Relaxed structures from a DFT study of the etch step (*O)2Si(OH)2 + H2O(g) + NH3(g) → (*O)Si(OH)3 + *OH + NH3(g) (H2O breaking the Si-O back bond, with NH3 as the proton's relay) on α-quartz SiO2(0001) with 9.7 geminal silanols per nm²

They can include metastable forms, forms that only their symmetry keeps from distorting, and reference structures, such as a clean host or a free molecule. Many lattices were held, and may come from another functional. Learned potentials proposed many of the starting structures, and made any amorphous part.

A slab (33 H, 1 N, 85 O and 35 Si atoms), relaxed in r2SCAN+rVV10 with the first 56 atoms held:
154
Lattice="12.8783 0 0 -6.4392 11.153 0 0 0 27.5" pbc="T T F"
O 4.898 0.035 6
H 0.004 0.703 6.009
O 0.299 1.628 6
H 8.283 2.296 6.009
O 8.578 3.221 6
H 3.683 3.89 6.009
O 3.978 4.815 6
H -0.916 5.483 6.009
O -0.621 6.408 6
H 7.363 7.076 6.009
O 7.658 8.001 6
H 2.764 8.669 6.009
O 3.058 9.595 6
H -1.836 10.263 6.009
H 6.634 0.006 6.192
H 2.035 1.599 6.192
H 10.314 3.192 6.192
H 5.714 4.786 6.192
H 1.115 6.379 6.192
H -3.484 7.972 6.192
H 4.794 9.565 6.192
O 7.541 0.274 6.441
O 2.942 1.867 6.441
O -1.658 3.46 6.441
O 6.621 5.053 6.441
O 2.022 6.647 6.441
O -2.578 8.24 6.441
O 5.701 9.833 6.441
Si 4.106 0.968 7.098
Si -0.493 2.562 7.098
Si 7.786 4.155 7.098
Si 3.187 5.748 7.098
Si -1.413 7.341 7.098
Si 6.866 8.935 7.098
Si 2.267 10.528 7.098
O 9.677 0.513 7.697
O 5.077 2.107 7.697
O 0.478 3.7 7.697
O 8.757 5.293 7.697
O 4.157 6.887 7.697
O -0.442 8.48 7.697
O -5.042 10.073 7.697
O -0.869 1.538 8.291
O 7.41 3.131 8.291
O 2.81 4.724 8.291
O -1.789 6.317 8.291
O 6.49 7.911 8.291
O 1.891 9.504 8.291
O -2.709 11.097 8.291
Si 10.744 0.739 8.89
Si 6.144 2.333 8.89
Si 1.545 3.926 8.89
Si -3.054 5.519 8.89
Si 5.225 7.113 8.89
Si 0.625 8.706 8.89
Si -3.974 10.299 8.89
O 6.608 0.91 9.487
O 2.021 2.512 9.497
O 10.292 4.096 9.484
O 5.7 5.693 9.486
O 1.092 7.285 9.485
O -3.492 8.884 9.491
O 4.801 10.469 9.459
O 10.069 1.566 10.099
O 5.464 3.165 10.095
O 0.858 4.767 10.094
O 9.159 6.36 10.101
O 4.53 7.941 10.086
O -0.053 9.537 10.099
O -4.659 11.137 10.09
Si 1.744 1.474 10.706
Si 10.022 3.063 10.697
Si 5.424 4.659 10.696
Si 0.824 6.261 10.707
Si -3.758 7.855 10.709
Si 4.49 9.442 10.665
Si -0.109 11.032 10.701
O 3.023 9.684 11.286
O 4.872 0.07 11.37
O 0.288 1.686 11.375
O 8.56 3.254 11.357
O 3.97 4.859 11.37
O -0.608 6.492 11.419
O 7.66 8.066 11.373
O 7.462 0.126 11.831
O 2.88 1.696 11.836
O -1.719 3.306 11.822
O 6.565 4.892 11.818
O 1.981 6.498 11.813
O -2.622 8.1 11.838
O 5.604 9.657 11.814
Si 2.347 10.593 12.439
Si 4.166 0.986 12.503
Si -0.42 2.622 12.488
Si 7.859 4.192 12.473
Si 3.269 5.806 12.48
Si -1.328 7.427 12.533
Si 6.922 9.003 12.466
O 9.858 0.537 12.942
O 5.243 2.068 13.022
O 0.65 3.716 12.999
O 8.944 5.275 12.97
O 4.35 6.894 12.978
O -4.935 10.148 12.954
O -0.275 8.515 13.084
O 1.967 9.714 13.732
O 3.703 0.138 13.799
O -0.875 1.791 13.799
O 7.407 3.364 13.784
O 2.82 4.979 13.794
O -1.818 6.574 13.818
O 6.502 8.166 13.788
Si 10.743 0.883 14.256
Si 6.17 2.45 14.294
Si 1.57 4.075 14.286
Si -3.048 5.638 14.279
Si 5.256 7.253 14.271
Si 0.728 8.855 14.322
Si -4.033 10.447 14.27
O 6.93 1.229 15.029
O 2.312 2.831 15.006
O -2.302 4.401 15.009
O 6.005 5.998 14.978
O 1.47 7.57 14.982
H -3.84 8.243 15.015
O -3.485 9.152 15.043
O 5.032 10.784 14.981
H 6.573 0.331 15.236
H 8.849 1.58 15.244
H 1.902 1.951 15.164
H 10.17 3.523 15.169
H 5.597 5.122 15.15
H 7.879 6.269 15.181
H 1.03 6.716 15.179
H 4.625 9.91 15.152
H 0.566 0.063 15.272
O 1.521 0.258 15.265
O 9.807 1.777 15.258
H 4.293 3.184 15.272
O 5.25 3.372 15.292
H -0.305 4.803 15.287
O 0.654 4.977 15.3
O 8.832 6.483 15.274
H 3.371 7.925 15.266
O 4.328 8.128 15.294
O -0.021 9.794 15.411
H -0.508 9.279 16.124
O -1.047 8.152 17.121
H -3.967 9.053 17.337
H -4.016 7.429 17.389
H -1.984 8.198 17.489
H -0.468 7.952 17.861
N -3.644 8.247 17.864
H -4.048 8.29 18.791

A slab (33 H, 1 N, 85 O and 35 Si atoms), relaxed in r2SCAN+rVV10 with the first 56 atoms held:
154
Lattice="12.8783 0 0 -6.4392 11.153 0 0 0 27.5" pbc="T T F"
O 4.898 0.035 6
H 0.004 0.703 6.009
O 0.299 1.628 6
H 8.283 2.296 6.009
O 8.578 3.221 6
H 3.683 3.89 6.009
O 3.978 4.815 6
H -0.916 5.483 6.009
O -0.621 6.408 6
H 7.363 7.076 6.009
O 7.658 8.001 6
H 2.764 8.669 6.009
O 3.058 9.595 6
H -1.836 10.263 6.009
H 6.634 0.006 6.192
H 2.035 1.599 6.192
H 10.314 3.192 6.192
H 5.714 4.786 6.192
H 1.115 6.379 6.192
H -3.484 7.972 6.192
H 4.794 9.565 6.192
O 7.541 0.274 6.441
O 2.942 1.867 6.441
O -1.658 3.46 6.441
O 6.621 5.053 6.441
O 2.022 6.647 6.441
O -2.578 8.24 6.441
O 5.701 9.833 6.441
Si 4.106 0.968 7.098
Si -0.493 2.562 7.098
Si 7.786 4.155 7.098
Si 3.187 5.748 7.098
Si -1.413 7.341 7.098
Si 6.866 8.935 7.098
Si 2.267 10.528 7.098
O 9.677 0.513 7.697
O 5.077 2.107 7.697
O 0.478 3.7 7.697
O 8.757 5.293 7.697
O 4.157 6.887 7.697
O -0.442 8.48 7.697
O -5.042 10.073 7.697
O -0.869 1.538 8.291
O 7.41 3.131 8.291
O 2.81 4.724 8.291
O -1.789 6.317 8.291
O 6.49 7.911 8.291
O 1.891 9.504 8.291
O -2.709 11.097 8.291
Si 10.744 0.739 8.89
Si 6.144 2.333 8.89
Si 1.545 3.926 8.89
Si -3.054 5.519 8.89
Si 5.225 7.113 8.89
Si 0.625 8.706 8.89
Si -3.974 10.299 8.89
O 6.611 0.912 9.483
O 2.027 2.511 9.491
O 10.33 4.096 9.451
O 5.685 5.691 9.493
O 1.105 7.297 9.509
O -3.507 8.874 9.479
O 4.776 10.471 9.481
O 10.049 1.567 10.086
O 5.465 3.164 10.099
O 0.864 4.763 10.091
O 9.148 6.344 10.1
O 4.544 7.945 10.096
O -0.066 9.55 10.091
O -4.638 11.14 10.102
Si 1.759 1.482 10.709
Si 10.011 3.072 10.657
Si 5.407 4.657 10.706
Si 0.83 6.25 10.712
Si -3.777 7.842 10.693
Si 4.502 9.44 10.694
Si -0.095 11.043 10.707
O 8.541 3.326 11.262
O 4.916 0.13 11.427
O 0.296 1.692 11.368
O 3.951 4.845 11.379
O -0.634 6.453 11.37
O 7.64 8.035 11.355
O 3.052 9.64 11.376
O 7.503 0.13 11.809
O 2.891 1.727 11.842
O -1.761 3.282 11.814
O 6.537 4.9 11.839
O -2.634 8.089 11.813
O 5.649 9.682 11.808
O 1.959 6.464 11.853
Si 7.872 4.218 12.43
Si 4.192 1.067 12.537
Si -0.445 2.626 12.463
Si 3.246 5.751 12.521
Si -1.338 7.398 12.476
Si 6.939 8.979 12.465
Si 2.352 10.593 12.48
O 0.576 3.771 12.949
O 8.935 5.321 12.937
O 9.868 0.527 12.982
O 4.324 6.828 13.049
O -0.256 8.485 12.976
O -4.847 10.06 12.954
O 5.23 2.162 13.099
O 7.517 3.309 13.708
O 3.704 0.21 13.825
O -0.858 1.792 13.787
O 2.776 4.889 13.809
O -1.803 6.585 13.795
O 6.482 8.162 13.778
O 1.891 9.774 13.796
Si 10.775 0.882 14.279
Si 6.251 2.508 14.326
Si 1.448 4.094 14.277
Si -3.065 5.679 14.253
Si 5.263 7.233 14.307
Si 0.653 8.85 14.27
Si -3.983 10.439 14.269
O 6.945 1.202 15.003
O -2.339 4.432 14.987
O 6.051 6.034 15.042
O 1.395 7.624 15.012
O -3.247 9.205 15.028
O 5.082 10.779 14.981
H 6.509 0.336 15.122
H 1.562 1.885 15.052
O 1.933 2.791 15.091
H -3.639 8.31 15.146
H 10.138 3.557 15.163
O 0.57 5.102 15.224
H 5.728 5.11 15.231
H 7.92 6.388 15.24
O 8.88 6.591 15.238
H 0.982 6.742 15.166
H -1.269 9.555 15.162
H 4.677 9.903 15.161
H -5.915 11.056 15.235
O 1.473 0.143 15.259
H 8.898 1.559 15.289
O 9.853 1.765 15.299
H -0.382 4.896 15.274
H 3.387 7.961 15.296
O 4.342 8.158 15.301
O -0.314 9.734 15.264
O 5.555 3.493 15.395
H 4.91 3.088 16.097
H 3.109 2.57 16.494
O 3.922 2.502 17.025
H 4.065 1.529 17.199
H -2.797 10.346 17.209
H -1.193 10.607 17.311
N -2.097 10.977 17.59
H -2.15 10.902 18.6

A slab (30 H, 85 O and 35 Si atoms), relaxed in r2SCAN+rVV10 with the first 56 atoms held:
150
Lattice="12.8783 0 0 -6.4392 11.153 0 0 0 27.5" pbc="T T F"
O 4.898 0.035 6
H 0.004 0.703 6.009
O 0.299 1.628 6
H 8.283 2.296 6.009
O 8.578 3.221 6
H 3.683 3.89 6.009
O 3.978 4.815 6
H -0.916 5.483 6.009
O -0.621 6.408 6
H 7.363 7.076 6.009
O 7.658 8.001 6
H 2.764 8.669 6.009
O 3.058 9.595 6
H -1.836 10.263 6.009
H 6.634 0.006 6.192
H 2.035 1.599 6.192
H 10.314 3.192 6.192
H 5.714 4.786 6.192
H 1.115 6.379 6.192
H -3.484 7.972 6.192
H 4.794 9.565 6.192
O 7.541 0.274 6.441
O 2.942 1.867 6.441
O -1.658 3.46 6.441
O 6.621 5.053 6.441
O 2.022 6.647 6.441
O -2.578 8.24 6.441
O 5.701 9.833 6.441
Si 4.106 0.968 7.098
Si -0.493 2.562 7.098
Si 7.786 4.155 7.098
Si 3.187 5.748 7.098
Si -1.413 7.341 7.098
Si 6.866 8.935 7.098
Si 2.267 10.528 7.098
O 9.677 0.513 7.697
O 5.077 2.107 7.697
O 0.478 3.7 7.697
O 8.757 5.293 7.697
O 4.157 6.887 7.697
O -0.442 8.48 7.697
O -5.042 10.073 7.697
O -0.869 1.538 8.291
O 7.41 3.131 8.291
O 2.81 4.724 8.291
O -1.789 6.317 8.291
O 6.49 7.911 8.291
O 1.891 9.504 8.291
O -2.709 11.097 8.291
Si 10.744 0.739 8.89
Si 6.144 2.333 8.89
Si 1.545 3.926 8.89
Si -3.054 5.519 8.89
Si 5.225 7.113 8.89
Si 0.625 8.706 8.89
Si -3.974 10.299 8.89
O 6.63 0.909 9.469
O 2.034 2.524 9.522
O 10.302 4.102 9.486
O 5.706 5.7 9.495
O 1.111 7.289 9.482
O -3.496 8.885 9.49
O 4.78 10.468 9.475
O 10.059 1.574 10.09
O 5.476 3.164 10.101
O 0.859 4.765 10.09
O 9.145 6.372 10.097
O 4.483 7.931 10.063
O -0.054 9.539 10.095
O -4.653 11.144 10.088
Si 1.772 1.473 10.718
Si 10.02 3.068 10.695
Si 5.431 4.659 10.703
Si 0.843 6.259 10.698
Si -3.762 7.868 10.719
Si 4.421 9.423 10.656
Si -0.108 11.039 10.684
O 4.866 0.105 11.315
O 2.952 9.679 11.27
O 0.311 1.643 11.408
O 8.573 3.291 11.368
O 3.971 4.843 11.367
O -0.601 6.487 11.38
O 7.684 8.139 11.421
O 7.432 0.136 11.844
O -1.709 3.291 11.812
O 6.567 4.902 11.827
O 1.988 6.478 11.819
O -2.608 8.095 11.828
O 5.5 9.594 11.833
O 2.87 1.653 11.893
Si 2.322 10.605 12.442
Si 4.18 0.937 12.519
Si -0.423 2.61 12.49
Si 7.863 4.213 12.493
Si 3.275 5.777 12.49
Si -1.306 7.422 12.496
Si 6.853 9.025 12.493
H -5.607 11.151 12.803
O 9.845 0.547 12.917
O 0.631 3.714 12.996
O 8.923 5.309 13.018
O 4.359 6.852 12.999
O -0.249 8.516 13.032
O -5.178 10.309 13.006
O 5.215 2.043 13.079
O -2.636 11.097 13.722
O -0.853 1.731 13.777
O 7.412 3.344 13.774
O 2.821 4.926 13.789
O -1.755 6.564 13.79
O 6.507 8.14 13.796
O 1.961 9.738 13.756
Si 10.737 0.853 14.245
Si 6.191 2.432 14.314
Si 1.558 4.05 14.286
Si -3.025 5.696 14.291
Si 5.272 7.219 14.292
Si 0.751 8.805 14.282
O 1.526 7.505 14.864
O 4.979 10.722 14.932
O 6.997 1.2 14.997
O 2.261 2.782 14.999
O -2.31 4.443 15.027
O 6.042 5.98 14.993
H 1.084 6.667 15.118
H 4.558 9.861 15.126
H -5.412 10.844 15.112
H 8.878 1.585 15.249
O 9.834 1.79 15.234
H 10.164 3.561 15.169
H 5.642 5.109 15.199
Si -3.148 10.806 15.223
H 6.563 0.385 15.311
H 1.806 1.965 15.279
O 5.324 3.366 15.344
H -0.309 4.796 15.286
O 0.652 4.963 15.3
H 8.016 6.489 15.282
O 8.974 6.664 15.273
H 3.372 7.865 15.262
O 4.325 8.081 15.307
H 4.396 3.1 15.447
H -3.355 8.464 15.442
O -0.052 9.636 15.428
O 1.766 0.137 15.552
O -2.821 9.264 15.611
H -0.968 9.347 15.614
O 4.259 0.595 16.14
H 4.139 0.581 17.093

A slab (30 H, 85 O and 35 Si atoms), relaxed in r2SCAN+rVV10 with the first 56 atoms held:
150
Lattice="12.8783 0 0 -6.4392 11.153 0 0 0 27.5" pbc="T T F"
O 4.898 0.035 6
H 0.004 0.703 6.009
O 0.299 1.628 6
H 8.283 2.296 6.009
O 8.578 3.221 6
H 3.683 3.89 6.009
O 3.978 4.815 6
H -0.916 5.483 6.009
O -0.621 6.408 6
H 7.363 7.076 6.009
O 7.658 8.001 6
H 2.764 8.669 6.009
O 3.058 9.595 6
H -1.836 10.263 6.009
H 6.634 0.006 6.192
H 2.035 1.599 6.192
H 10.314 3.192 6.192
H 5.714 4.786 6.192
H 1.115 6.379 6.192
H -3.484 7.972 6.192
H 4.794 9.565 6.192
O 7.541 0.274 6.441
O 2.942 1.867 6.441
O -1.658 3.46 6.441
O 6.621 5.053 6.441
O 2.022 6.647 6.441
O -2.578 8.24 6.441
O 5.701 9.833 6.441
Si 4.106 0.968 7.098
Si -0.493 2.562 7.098
Si 7.786 4.155 7.098
Si 3.187 5.748 7.098
Si -1.413 7.341 7.098
Si 6.866 8.935 7.098
Si 2.267 10.528 7.098
O 9.677 0.513 7.697
O 5.077 2.107 7.697
O 0.478 3.7 7.697
O 8.757 5.293 7.697
O 4.157 6.887 7.697
O -0.442 8.48 7.697
O -5.042 10.073 7.697
O -0.869 1.538 8.291
O 7.41 3.131 8.291
O 2.81 4.724 8.291
O -1.789 6.317 8.291
O 6.49 7.911 8.291
O 1.891 9.504 8.291
O -2.709 11.097 8.291
Si 10.744 0.739 8.89
Si 6.144 2.333 8.89
Si 1.545 3.926 8.89
Si -3.054 5.519 8.89
Si 5.225 7.113 8.89
Si 0.625 8.706 8.89
Si -3.974 10.299 8.89
O 6.619 0.913 9.492
O 2.037 2.525 9.518
O 10.3 4.101 9.486
O 5.702 5.694 9.48
O 1.094 7.287 9.493
O -3.5 8.884 9.486
O 4.794 10.467 9.465
O 10.066 1.569 10.095
O 5.474 3.167 10.097
O 0.869 4.768 10.098
O 9.14 6.373 10.094
O 4.486 7.926 10.063
O -0.051 9.539 10.097
O -4.65 11.149 10.084
Si 4.44 9.422 10.647
Si 1.782 1.476 10.716
Si 10.026 3.065 10.694
Si 5.439 4.662 10.694
Si 0.858 6.261 10.72
Si -3.739 7.869 10.723
Si -0.111 11.032 10.702
O 2.965 9.686 11.24
O 4.865 0.074 11.351
O 0.318 1.65 11.406
O 8.575 3.27 11.368
O 3.993 4.844 11.386
O -0.553 6.474 11.469
O 7.73 8.158 11.463
O -1.7 3.296 11.807
O 6.592 4.923 11.796
O 2.027 6.496 11.812
O -2.547 8.088 11.781
O 5.516 9.579 11.823
O 7.436 0.114 11.862
O 2.888 1.669 11.88
Si 2.337 10.579 12.432
Si 4.188 0.955 12.526
Si -0.416 2.617 12.489
Si 7.877 4.229 12.469
Si 3.299 5.79 12.498
Si -1.307 7.42 12.548
Si 6.887 9.063 12.508
H 0.691 0.061 12.67
O 9.855 0.52 12.926
O -5.226 10.44 12.923
O 5.262 2.056 13.027
O 0.655 3.702 13
O 8.962 5.309 12.972
O 4.377 6.866 13.014
O -0.294 8.535 13.131
O 2.003 9.671 13.724
O 3.815 0.064 13.807
O -0.851 1.728 13.769
O 7.41 3.409 13.776
O 2.829 4.948 13.798
O -1.792 6.57 13.836
O 6.501 8.199 13.816
Si 10.749 0.842 14.245
Si 6.201 2.464 14.285
Si 1.583 4.044 14.287
Si -3.006 5.604 14.284
Si 5.29 7.251 14.3
Si 0.751 8.845 14.331
O -3.679 8.915 14.431
O -2.211 4.333 14.903
Si -3.447 10.42 14.94
O 5.021 10.732 14.948
O 7.02 1.27 15.005
O 2.324 2.779 14.98
O 6.058 6 14.994
O 1.454 7.548 15.001
H -3.808 8.136 15.004
H 10.243 3.477 15.129
H 4.607 9.868 15.149
H 6.709 0.355 15.198
H 8.872 1.594 15.226
O 9.838 1.761 15.242
H 1.901 1.937 15.236
H 5.642 5.135 15.183
H 1.024 6.686 15.175
H -5.617 10.983 15.191
H 4.323 3.161 15.287
O 5.277 3.356 15.302
H -0.296 4.741 15.272
O 0.662 4.928 15.31
H 7.97 6.204 15.312
H 3.391 7.876 15.313
O 4.341 8.097 15.331
O 8.931 6.371 15.379
O 0.086 9.847 15.425
O 1.697 0.094 15.519
H -0.83 9.801 15.774
O -2.391 10.418 16.217
H -2.777 10.373 17.095

A slab (30 H, 85 O and 35 Si atoms), relaxed in r2SCAN+rVV10 with the first 56 atoms held:
150
Lattice="12.8783 0 0 -6.4392 11.153 0 0 0 27.5" pbc="T T F"
O 4.898 0.035 6
H 0.004 0.703 6.009
O 0.299 1.628 6
H 8.283 2.296 6.009
O 8.578 3.221 6
H 3.683 3.89 6.009
O 3.978 4.815 6
H -0.916 5.483 6.009
O -0.621 6.408 6
H 7.363 7.076 6.009
O 7.658 8.001 6
H 2.764 8.669 6.009
O 3.058 9.595 6
H -1.836 10.263 6.009
H 6.634 0.006 6.192
H 2.035 1.599 6.192
H 10.314 3.192 6.192
H 5.714 4.786 6.192
H 1.115 6.379 6.192
H -3.484 7.972 6.192
H 4.794 9.565 6.192
O 7.541 0.274 6.441
O 2.942 1.867 6.441
O -1.658 3.46 6.441
O 6.621 5.053 6.441
O 2.022 6.647 6.441
O -2.578 8.24 6.441
O 5.701 9.833 6.441
Si 4.106 0.968 7.098
Si -0.493 2.562 7.098
Si 7.786 4.155 7.098
Si 3.187 5.748 7.098
Si -1.413 7.341 7.098
Si 6.866 8.935 7.098
Si 2.267 10.528 7.098
O 9.677 0.513 7.697
O 5.077 2.107 7.697
O 0.478 3.7 7.697
O 8.757 5.293 7.697
O 4.157 6.887 7.697
O -0.442 8.48 7.697
O -5.042 10.073 7.697
O -0.869 1.538 8.291
O 7.41 3.131 8.291
O 2.81 4.724 8.291
O -1.789 6.317 8.291
O 6.49 7.911 8.291
O 1.891 9.504 8.291
O -2.709 11.097 8.291
Si 10.744 0.739 8.89
Si 6.144 2.333 8.89
Si 1.545 3.926 8.89
Si -3.054 5.519 8.89
Si 5.225 7.113 8.89
Si 0.625 8.706 8.89
Si -3.974 10.299 8.89
O 6.633 0.909 9.468
O 2.043 2.523 9.518
O 10.301 4.103 9.487
O 5.702 5.696 9.492
O 1.114 7.29 9.48
O -3.496 8.882 9.488
O 4.781 10.467 9.471
O 10.057 1.576 10.09
O 5.474 3.16 10.105
O 0.85 4.768 10.084
O 9.147 6.363 10.101
O 4.492 7.934 10.067
O -0.057 9.54 10.096
O -4.647 11.139 10.094
Si 1.742 1.474 10.716
Si 10.015 3.069 10.699
Si 5.42 4.659 10.7
Si 0.829 6.261 10.692
Si -3.779 7.859 10.707
Si 4.431 9.429 10.66
Si -0.104 11.041 10.682
O 4.867 0.119 11.312
O 0.269 1.698 11.335
O 2.958 9.685 11.268
O 8.559 3.297 11.357
O 3.957 4.845 11.359
O -0.622 6.511 11.358
O 7.654 8.111 11.385
O 7.43 0.135 11.847
O -1.736 3.3 11.835
O 6.549 4.9 11.832
O 1.965 6.475 11.823
O -2.643 8.108 11.84
O 5.507 9.608 11.837
O 2.852 1.655 11.889
Si 2.326 10.606 12.441
Si 4.163 0.945 12.506
Si -0.432 2.603 12.476
Si 7.848 4.209 12.49
Si 3.259 5.777 12.485
Si -1.326 7.43 12.487
Si 6.857 9.014 12.474
O 9.837 0.552 12.924
H -4.184 10.259 12.9
O 0.63 3.707 12.982
O 8.9 5.306 13.027
O 4.34 6.855 12.99
O -0.278 8.529 13.032
O -5.149 10.282 12.957
O 5.181 2.007 13.146
O 1.955 9.729 13.747
O -2.719 11.033 13.655
O -0.857 1.748 13.778
O 7.395 3.331 13.763
O 2.812 4.925 13.785
O -1.765 6.558 13.773
O 6.481 8.15 13.785
Si 10.745 0.862 14.243
Si 6.189 2.43 14.346
Si 1.545 4.05 14.274
Si -3.041 5.705 14.289
Si 5.253 7.225 14.283
Si 0.738 8.808 14.272
O 1.493 7.503 14.863
O 4.977 10.729 14.935
O 7.008 1.212 15.035
O 2.251 2.792 15.005
O 6.033 5.991 14.982
H -5.403 10.927 14.972
O -2.34 4.462 15.053
H 1.052 6.658 15.1
H 4.55 9.872 15.129
O 9.841 1.802 15.234
H 10.155 3.566 15.166
H 5.639 5.121 15.199
Si -3.16 10.812 15.212
H 6.59 0.377 15.318
H 8.888 1.589 15.259
H 1.795 1.969 15.264
H -0.326 4.795 15.27
O 0.634 4.967 15.281
H 8.01 6.536 15.265
O 8.97 6.705 15.252
H 3.353 7.863 15.257
O 4.305 8.078 15.304
H 4.39 3.133 15.443
O 5.327 3.38 15.365
O -0.053 9.659 15.416
O 1.754 0.139 15.515
H -3.351 8.475 15.474
O -2.819 9.282 15.626
H -0.96 9.362 15.623
O 4.273 0.633 16.053
H 4.226 0.636 17.012

A slab (30 H, 85 O and 35 Si atoms), relaxed in r2SCAN+rVV10 with the first 56 atoms held:
150
Lattice="12.8783 0 0 -6.4392 11.153 0 0 0 27.5" pbc="T T F"
O 4.898 0.035 6
H 0.004 0.703 6.009
O 0.299 1.628 6
H 8.283 2.296 6.009
O 8.578 3.221 6
H 3.683 3.89 6.009
O 3.978 4.815 6
H -0.916 5.483 6.009
O -0.621 6.408 6
H 7.363 7.076 6.009
O 7.658 8.001 6
H 2.764 8.669 6.009
O 3.058 9.595 6
H -1.836 10.263 6.009
H 6.634 0.006 6.192
H 2.035 1.599 6.192
H 10.314 3.192 6.192
H 5.714 4.786 6.192
H 1.115 6.379 6.192
H -3.484 7.972 6.192
H 4.794 9.565 6.192
O 7.541 0.274 6.441
O 2.942 1.867 6.441
O -1.658 3.46 6.441
O 6.621 5.053 6.441
O 2.022 6.647 6.441
O -2.578 8.24 6.441
O 5.701 9.833 6.441
Si 4.106 0.968 7.098
Si -0.493 2.562 7.098
Si 7.786 4.155 7.098
Si 3.187 5.748 7.098
Si -1.413 7.341 7.098
Si 6.866 8.935 7.098
Si 2.267 10.528 7.098
O 9.677 0.513 7.697
O 5.077 2.107 7.697
O 0.478 3.7 7.697
O 8.757 5.293 7.697
O 4.157 6.887 7.697
O -0.442 8.48 7.697
O -5.042 10.073 7.697
O -0.869 1.538 8.291
O 7.41 3.131 8.291
O 2.81 4.724 8.291
O -1.789 6.317 8.291
O 6.49 7.911 8.291
O 1.891 9.504 8.291
O -2.709 11.097 8.291
Si 10.744 0.739 8.89
Si 6.144 2.333 8.89
Si 1.545 3.926 8.89
Si -3.054 5.519 8.89
Si 5.225 7.113 8.89
Si 0.625 8.706 8.89
Si -3.974 10.299 8.89
O 6.61 0.909 9.487
O 2.04 2.527 9.532
O 10.297 4.101 9.489
O 5.712 5.704 9.502
O 1.117 7.289 9.472
O -3.489 8.885 9.484
O 4.78 10.465 9.462
O 10.061 1.573 10.095
O 5.474 3.171 10.097
O 0.86 4.77 10.087
O 9.143 6.368 10.097
O 4.486 7.934 10.065
O -0.052 9.536 10.101
O -4.668 11.145 10.072
Si 1.741 1.464 10.722
Si 10.015 3.068 10.699
Si 5.432 4.662 10.705
Si 0.843 6.263 10.687
Si -3.777 7.868 10.707
Si 4.437 9.43 10.653
Si -0.121 11.032 10.698
O 0.268 1.699 11.344
O 2.966 9.694 11.268
O 4.855 0.072 11.351
O 8.561 3.286 11.367
O 3.973 4.861 11.37
O -0.608 6.494 11.356
O 7.655 8.129 11.381
O -1.739 3.304 11.837
O 6.56 4.893 11.844
O 1.984 6.5 11.811
O -2.627 8.092 11.825
O 5.512 9.618 11.827
O 7.426 0.136 11.855
O 2.842 1.636 11.902
Si 2.331 10.614 12.434
Si 4.159 0.944 12.522
Si -0.43 2.616 12.473
Si 7.859 4.202 12.5
Si 3.277 5.809 12.48
Si -1.314 7.424 12.47
Si 6.889 9.069 12.461
O -5.025 10.295 12.837
O 9.834 0.562 12.938
O 5.209 2.075 13.016
O 0.625 3.729 12.974
O 8.917 5.292 13.038
O 4.36 6.888 12.985
O -0.251 8.518 13.002
O 1.958 9.746 13.749
H -5.195 10.764 13.672
O 3.853 0.023 13.811
O -0.854 1.759 13.78
O 7.406 3.319 13.78
O 2.807 4.971 13.783
O -1.746 6.568 13.77
O 6.496 8.236 13.797
Si 10.737 0.892 14.252
Si 6.122 2.48 14.286
Si 1.539 4.092 14.259
Si -3.028 5.728 14.29
Si 5.273 7.289 14.269
Si 0.739 8.815 14.252
O 1.478 7.532 14.899
O 2.256 2.832 14.985
O 6.053 6.059 14.978
O 4.93 10.778 15.011
H 6.567 0.292 15.051
O 6.752 1.25 15.145
O -2.33 4.505 15.089
H 1.043 6.677 15.111
H 4.52 9.897 15.129
O 9.842 1.873 15.219
H 10.17 3.604 15.185
H 5.644 5.19 15.17
H 8.021 6.591 15.237
O -3.897 6.754 15.223
O 1.738 0.101 15.348
H 8.894 1.673 15.281
H 1.773 2.041 15.271
O 5.249 3.464 15.259
H -0.338 4.827 15.261
O 0.624 4.997 15.271
H 3.363 7.898 15.258
O 4.309 8.137 15.284
O -0.08 9.71 15.35
Si -3.102 10.854 15.304
H 4.309 3.233 15.36
H -3.291 8.51 15.411
H -0.971 9.381 15.591
O -2.798 9.308 15.69
H -5.324 10.802 15.927
O 4.052 0.656 16.394
H 5.01 0.758 16.418
